Relaxed structures: Fm-3m Ca(110) on Cmcm Fe3Al2Si4(021)

6 cells of Ca(110) on 3 of Fe3Al2Si4(021), with [001] along [100]; the film is strained by −1.1% and −2.2% in the plane and +1.1% along its normal. The learned potential PET-MAD placed the film on the substrate, for up to three pairs of terminations. DFT then relaxed up to 6 Å on each side of the interface, with the rest of the substrate held and the rest of the film rigid, and the same atoms of each slab alone.

The interface (Al36Ca36Fe54Si72), relaxed in r2SCAN+rVV10:
198
Lattice="-10.862 0 0 -5.431 -11.6556 0 0 0 40.32" pbc="T T F"
Fe -10.864 -3.103 7.125
Fe -7.244 -3.103 7.125
Fe -3.623 -3.103 7.125
Al -10.867 -5.678 7.371
Al -7.246 -5.678 7.371
Al -3.625 -5.678 7.371
Si -9.05 -1.61 7.355
Si -5.43 -1.61 7.355
Si -1.809 -1.61 7.355
Si -12.674 -4.14 8.028
Si -9.053 -4.14 8.028
Si -5.433 -4.14 8.028
Al -14.484 -10.74 8.318
Al -10.864 -10.74 8.318
Al -7.243 -10.74 8.318
Al -14.483 -8.146 8.516
Al -10.862 -8.146 8.516
Al -7.242 -8.146 8.516
Fe -10.861 -0.852 8.489
Fe -7.241 -0.852 8.489
Fe -3.62 -0.852 8.489
Fe -12.672 -6.341 8.923
Fe -9.051 -6.341 8.923
Fe -5.431 -6.341 8.923
Si -10.863 -3.004 9.368
Si -7.242 -3.004 9.368
Si -3.621 -3.004 9.368
Si -10.861 -5.695 10.088
Si -7.241 -5.695 10.088
Si -3.62 -5.695 10.088
Al -9.052 -1.338 10.11
Al -5.431 -1.338 10.11
Al -1.81 -1.338 10.11
Si -12.673 -11.076 10.245
Si -9.053 -11.076 10.245
Si -5.432 -11.076 10.245
Si -12.671 -8.173 10.356
Si -9.051 -8.173 10.356
Si -5.43 -8.173 10.356
Fe -12.674 -4.046 10.387
Fe -9.053 -4.046 10.387
Fe -5.432 -4.046 10.387
Fe -14.483 -9.56 10.845
Fe -10.863 -9.56 10.845
Fe -7.242 -9.56 10.845
Fe -12.674 -6.182 11.622
Fe -9.053 -6.182 11.622
Fe -5.432 -6.182 11.622
Si -10.863 -7.556 11.996
Si -7.242 -7.556 11.996
Si -3.622 -7.556 11.996
Si -10.863 -4.403 12.036
Si -7.243 -4.403 12.036
Si -3.622 -4.403 12.036
Fe -14.484 -11.645 12.142
Fe -10.863 -11.645 12.142
Fe -7.243 -11.645 12.142
Si -12.672 -10.039 12.407
Si -9.052 -10.039 12.407
Si -5.431 -10.039 12.407
Al -9.053 -2.574 12.371
Al -5.432 -2.574 12.371
Al -1.812 -2.574 12.371
Si -10.862 -1.007 13.143
Si -7.241 -1.007 13.143
Si -3.621 -1.007 13.143
Fe -14.483 -9.337 13.562
Fe -10.862 -9.337 13.562
Fe -7.241 -9.337 13.562
Al -12.672 -7.58 13.763
Al -9.052 -7.58 13.763
Al -5.431 -7.58 13.763
Al -12.672 -4.989 13.818
Al -9.052 -4.989 13.818
Al -5.431 -4.989 13.818
Fe -10.862 -3.232 14.018
Fe -7.241 -3.232 14.018
Fe -3.621 -3.232 14.018
Si -14.483 -11.562 14.437
Si -10.862 -11.562 14.437
Si -7.241 -11.562 14.437
Al -12.672 -9.969 15.214
Al -9.052 -9.969 15.214
Al -5.431 -9.969 15.214
Si -9.052 -2.531 15.173
Si -5.431 -2.531 15.173
Si -1.81 -2.531 15.173
Fe -10.862 -0.898 15.478
Fe -7.241 -0.898 15.478
Fe -3.621 -0.898 15.478
Si -14.483 -8.124 15.558
Si -10.862 -8.124 15.558
Si -7.241 -8.124 15.558
Si -10.862 -5.034 15.589
Si -7.241 -5.034 15.589
Si -3.621 -5.034 15.589
Fe -12.672 -6.415 15.99
Fe -9.052 -6.415 15.99
Fe -5.431 -6.415 15.99
Fe -10.848 -3.001 16.759
Fe -7.255 -3.001 16.759
Fe -3.62 -3.007 16.759
Fe -12.64 -8.514 17.243
Fe -5.464 -8.514 17.244
Si -12.654 -4.387 17.182
Si -9.052 -4.408 17.159
Si -5.448 -4.387 17.183
Si -9.051 -1.241 17.192
Fe -9.051 -8.535 17.302
Si -5.436 -1.359 17.25
Si -1.806 -1.359 17.252
Al -9.051 -11.144 17.55
Al -12.643 -11.106 17.56
Al -5.46 -11.106 17.562
Si -10.854 -6.886 17.571
Si -7.249 -6.885 17.572
Si -3.62 -6.877 17.582
Si -14.483 -9.483 18.205
Si -10.85 -9.548 18.385
Si -7.252 -9.548 18.387
Fe -12.647 -6.184 18.709
Fe -9.052 -6.218 18.712
Fe -5.455 -6.183 18.71
Al -3.618 -4.487 18.922
Al -10.794 -4.426 18.965
Al -7.312 -4.426 18.963
Al -10.79 -1.82 19.034
Al -7.311 -1.822 19.033
Al -3.621 -1.882 19.076
Fe -14.479 -11.623 19.228
Fe -5.459 -0.112 19.2
Fe -1.785 -0.112 19.201
Si -12.673 -8.379 19.553
Si -5.429 -8.377 19.555
Si -9.051 -8.401 19.657
Si -9.052 -10.931 20.322
Al -7.234 -6.82 20.348
Fe -14.482 -9.353 20.437
Al -10.87 -6.822 20.353
Al -3.617 -6.74 20.43
Si -12.562 -10.985 20.686
Si -5.54 -10.983 20.682
Fe -10.89 -9.367 20.719
Fe -7.21 -9.361 20.721
Si -12.54 -4.822 20.803
Si -5.559 -4.815 20.793
Si -5.483 -2.123 20.822
Si -1.758 -2.124 20.82
Si -9.053 -4.988 20.875
Si -9.05 -1.603 20.888
Fe -3.621 -3.563 21.065
Fe -10.575 -3.222 21.088
Fe -7.527 -3.227 21.089
Fe -5.114 -0.106 21.828
Fe -2.126 -0.104 21.829
Fe -14.483 -11.259 21.973
Si -13.101 -9.043 22.156
Si -5.001 -9.046 22.159
Si -3.619 -1.725 22.393
Si -10.867 -1.167 22.417
Si -7.235 -1.168 22.423
Si -9.052 -9.957 22.608
Ca -11.18 -7.084 23.296
Ca -6.94 -7.102 23.291
Ca -12.295 -3.425 23.474
Ca -5.808 -3.429 23.471
Ca -11.683 -10.583 23.98
Ca -6.415 -10.59 23.983
Ca -14.484 -8.657 24.917
Ca -9.049 -1.07 24.871
Ca -3.622 -0.891 25.249
Ca -9.056 -4.759 25.354
Ca -3.619 -4.989 25.745
Ca -9.053 -8.788 25.76
Ca -11.731 -6.733 27.343
Ca -6.375 -6.733 27.343
Ca -11.745 -2.793 27.39
Ca -6.361 -2.788 27.391
Ca -11.898 -10.585 27.586
Ca -6.211 -10.589 27.587
Ca -14.486 -8.618 29.45
Ca -9.055 -8.618 29.45
Ca -9.055 -4.733 29.45
Ca -3.624 -4.733 29.45
Ca -9.055 -0.848 29.45
Ca -3.624 -0.848 29.45
Ca -11.77 -10.559 31.384
Ca -6.339 -10.559 31.384
Ca -11.77 -6.674 31.384
Ca -6.339 -6.674 31.384
Ca -11.77 -2.789 31.384
Ca -6.339 -2.789 31.384
Ca -14.483 -8.618 33.305
Ca -9.053 -8.618 33.305
Ca -9.053 -4.733 33.305
Ca -3.622 -4.733 33.305
Ca -9.053 -0.848 33.305
Ca -3.622 -0.848 33.305

The strained slab of Fm-3m Ca(110) alone (Ca36), relaxed in r2SCAN+rVV10:
36
Lattice="-10.862 0 0 -5.431 -11.6556 0 0 0 23.04" pbc="T T F"
Ca -11.758 -10.475 6.607
Ca -6.338 -10.475 6.606
Ca -11.736 -6.59 6.606
Ca -6.361 -6.589 6.604
Ca -11.771 -2.705 6.606
Ca -6.326 -2.704 6.608
Ca -14.481 -8.532 8.567
Ca -9.048 -8.538 8.586
Ca -3.618 -4.655 8.571
Ca -9.048 -4.644 8.583
Ca -9.05 -0.763 8.573
Ca -3.617 -0.766 8.581
Ca -11.768 -10.482 10.513
Ca -6.33 -10.482 10.514
Ca -11.766 -6.597 10.513
Ca -6.332 -6.596 10.513
Ca -11.766 -2.712 10.513
Ca -6.332 -2.711 10.514
Ca -14.48 -8.543 12.523
Ca -9.049 -8.543 12.523
Ca -9.049 -4.657 12.523
Ca -3.618 -4.657 12.523
Ca -9.049 -0.772 12.523
Ca -3.618 -0.772 12.523
Ca -11.764 -10.483 14.457
Ca -6.333 -10.483 14.457
Ca -11.764 -6.598 14.457
Ca -6.333 -6.598 14.457
Ca -11.764 -2.713 14.457
Ca -6.333 -2.713 14.457
Ca -14.478 -8.543 16.378
Ca -9.047 -8.543 16.378
Ca -9.047 -4.657 16.378
Ca -3.616 -4.657 16.378
Ca -9.047 -0.772 16.378
Ca -3.616 -0.772 16.378

The interface (Al36Ca36Fe54Si72), relaxed in r2SCAN+rVV10:
198
Lattice="-10.862 0 0 -5.431 -11.6556 0 0 0 40.32" pbc="T T F"
Fe -12.675 -5.981 7.271
Fe -9.054 -5.981 7.271
Fe -5.434 -5.981 7.271
Si -10.865 -7.438 7.441
Si -7.244 -7.438 7.441
Si -3.624 -7.438 7.441
Si -10.862 -4.669 7.693
Si -7.241 -4.669 7.693
Si -3.621 -4.669 7.693
Fe -9.053 -0.028 7.741
Fe -5.433 -0.028 7.741
Fe -1.812 -0.028 7.741
Al -9.053 -2.659 7.855
Al -5.432 -2.659 7.855
Al -1.812 -2.659 7.855
Si -12.67 -10.183 8.002
Si -9.05 -10.183 8.002
Si -5.429 -10.183 8.002
Si -10.863 -1.066 8.67
Si -7.242 -1.066 8.67
Si -3.621 -1.066 8.67
Fe -14.482 -9.275 9.069
Fe -10.862 -9.275 9.069
Fe -7.241 -9.275 9.069
Al -12.673 -7.583 9.183
Al -9.052 -7.583 9.183
Al -5.431 -7.583 9.183
Al -12.672 -4.984 9.438
Al -9.051 -4.984 9.438
Al -5.431 -4.984 9.438
Fe -10.862 -3.258 9.584
Fe -7.242 -3.258 9.584
Fe -3.621 -3.258 9.584
Si -14.483 -11.542 9.96
Si -10.862 -11.542 9.96
Si -7.242 -11.542 9.96
Si -9.051 -2.519 10.72
Si -5.43 -2.519 10.72
Si -1.81 -2.519 10.72
Al -12.671 -9.93 10.77
Al -9.051 -9.93 10.77
Al -5.43 -9.93 10.77
Si -14.482 -8.045 11.033
Si -10.862 -8.045 11.033
Si -7.241 -8.045 11.033
Fe -10.863 -0.898 11.033
Fe -7.242 -0.898 11.033
Fe -3.621 -0.898 11.033
Si -10.86 -5.05 11.157
Si -7.24 -5.05 11.157
Si -3.619 -5.05 11.157
Fe -12.671 -6.42 11.549
Fe -9.051 -6.42 11.549
Fe -5.43 -6.42 11.549
Fe -10.862 -3.012 12.298
Fe -7.241 -3.012 12.298
Fe -3.621 -3.012 12.298
Si -12.672 -4.393 12.699
Si -9.052 -4.393 12.699
Si -5.431 -4.393 12.699
Si -9.052 -1.302 12.73
Si -5.431 -1.302 12.73
Si -1.81 -1.302 12.73
Fe -12.672 -8.529 12.81
Fe -9.052 -8.529 12.81
Fe -5.431 -8.529 12.81
Al -12.672 -11.114 13.075
Al -9.052 -11.114 13.075
Al -5.431 -11.114 13.075
Si -10.862 -6.896 13.116
Si -7.241 -6.896 13.116
Si -3.621 -6.896 13.116
Si -14.483 -9.521 13.851
Si -10.862 -9.521 13.851
Si -7.241 -9.521 13.851
Fe -12.672 -6.195 14.27
Fe -9.052 -6.195 14.27
Fe -5.431 -6.195 14.27
Al -10.862 -4.438 14.471
Al -7.241 -4.438 14.471
Al -3.621 -4.438 14.471
Al -10.862 -1.847 14.526
Al -7.241 -1.847 14.526
Al -3.621 -1.847 14.526
Fe -9.052 -0.09 14.726
Fe -5.431 -0.09 14.726
Fe -1.81 -0.09 14.726
Si -12.672 -8.419 15.145
Si -9.052 -8.419 15.145
Si -5.431 -8.419 15.145
Si -12.672 -11.044 15.881
Si -9.052 -11.044 15.881
Si -5.431 -11.044 15.881
Al -10.862 -6.826 15.922
Al -7.241 -6.826 15.922
Al -3.621 -6.826 15.922
Fe -14.483 -9.411 16.186
Fe -10.862 -9.411 16.186
Fe -7.241 -9.411 16.186
Si -12.672 -4.982 16.266
Si -9.052 -4.982 16.266
Si -5.431 -4.982 16.266
Si -9.052 -1.892 16.297
Si -5.431 -1.892 16.297
Si -1.81 -1.892 16.297
Fe -10.863 -3.264 16.685
Fe -7.241 -3.264 16.685
Fe -3.621 -3.287 16.689
Fe -14.483 -11.53 17.474
Fe -10.842 -11.516 17.463
Fe -7.261 -11.517 17.463
Si -3.621 -1.281 17.833
Si -10.886 -1.237 17.867
Si -7.217 -1.236 17.867
Si -12.691 -9.951 18.048
Si -5.412 -9.951 18.047
Si -9.052 -9.866 18.003
Fe -10.878 -5.368 17.958
Fe -7.224 -5.368 17.957
Fe -3.62 -5.408 17.984
Al -10.886 -8.014 18.222
Al -7.217 -8.015 18.221
Al -14.482 -8.026 18.257
Si -5.412 -3.779 18.283
Si -1.829 -3.779 18.284
Si -9.052 -3.74 18.309
Si -9.051 -6.362 19.004
Si -12.676 -6.438 19.065
Si -5.427 -6.437 19.064
Fe -3.621 -3.101 19.418
Fe -10.92 -3.02 19.384
Fe -7.183 -3.02 19.384
Al -9.05 -1.366 19.571
Al -5.337 -1.248 19.606
Al -1.904 -1.247 19.606
Al -10.848 -10.246 19.939
Al -7.255 -10.246 19.939
Fe -9.052 -8.505 19.891
Al -14.483 -10.424 19.962
Fe -12.785 -8.655 19.981
Fe -5.318 -8.654 19.981
Si -3.621 -5.338 20.317
Si -10.855 -5.163 20.275
Si -7.247 -5.162 20.273
Si -10.882 -7.63 20.84
Si -7.221 -7.632 20.834
Al -5.365 -3.7 21.215
Al -1.876 -3.702 21.217
Al -9.05 -3.517 21.21
Fe -12.639 -6.26 21.332
Fe -5.468 -6.259 21.332
Fe -9.048 -6.135 21.304
Si -10.989 -1.736 21.313
Si -7.111 -1.733 21.316
Si -3.619 -1.809 21.438
Si -3.622 -7.754 21.482
Si -12.669 -10.907 21.711
Si -5.435 -10.913 21.712
Fe -5.094 -0.148 21.73
Fe -2.146 -0.147 21.731
Si -9.052 -10.047 21.829
Fe -9.051 -0.646 21.818
Ca -11.534 -8.797 23.309
Ca -6.569 -8.794 23.305
Ca -11.034 -5.083 23.37
Ca -7.063 -5.072 23.373
Ca -6.416 -1.132 23.909
Ca -0.822 -1.147 23.907
Ca -3.62 -3.305 24.194
Ca -14.49 -10.649 24.469
Ca -3.626 -6.846 24.461
Ca -9.041 -10.871 24.921
Ca -9.046 -7.11 25.638
Ca -9.052 -2.926 25.58
Ca -11.952 -8.989 27.14
Ca -6.144 -8.991 27.136
Ca -11.96 -5.024 27.092
Ca -6.141 -5.032 27.098
Ca -6.208 -1.157 27.412
Ca -1.03 -1.151 27.406
Ca -14.481 -10.896 29.269
Ca -9.05 -10.896 29.269
Ca -9.05 -7.01 29.269
Ca -3.619 -7.01 29.269
Ca -9.05 -3.125 29.269
Ca -3.619 -3.125 29.269
Ca -11.765 -8.951 31.203
Ca -6.334 -8.951 31.203
Ca -11.765 -5.066 31.203
Ca -6.334 -5.066 31.203
Ca -6.334 -1.181 31.203
Ca -0.903 -1.181 31.203
Ca -14.478 -10.896 33.124
Ca -9.047 -10.896 33.124
Ca -9.047 -7.011 33.124
Ca -3.616 -7.011 33.124
Ca -9.047 -3.125 33.124
Ca -3.616 -3.125 33.124
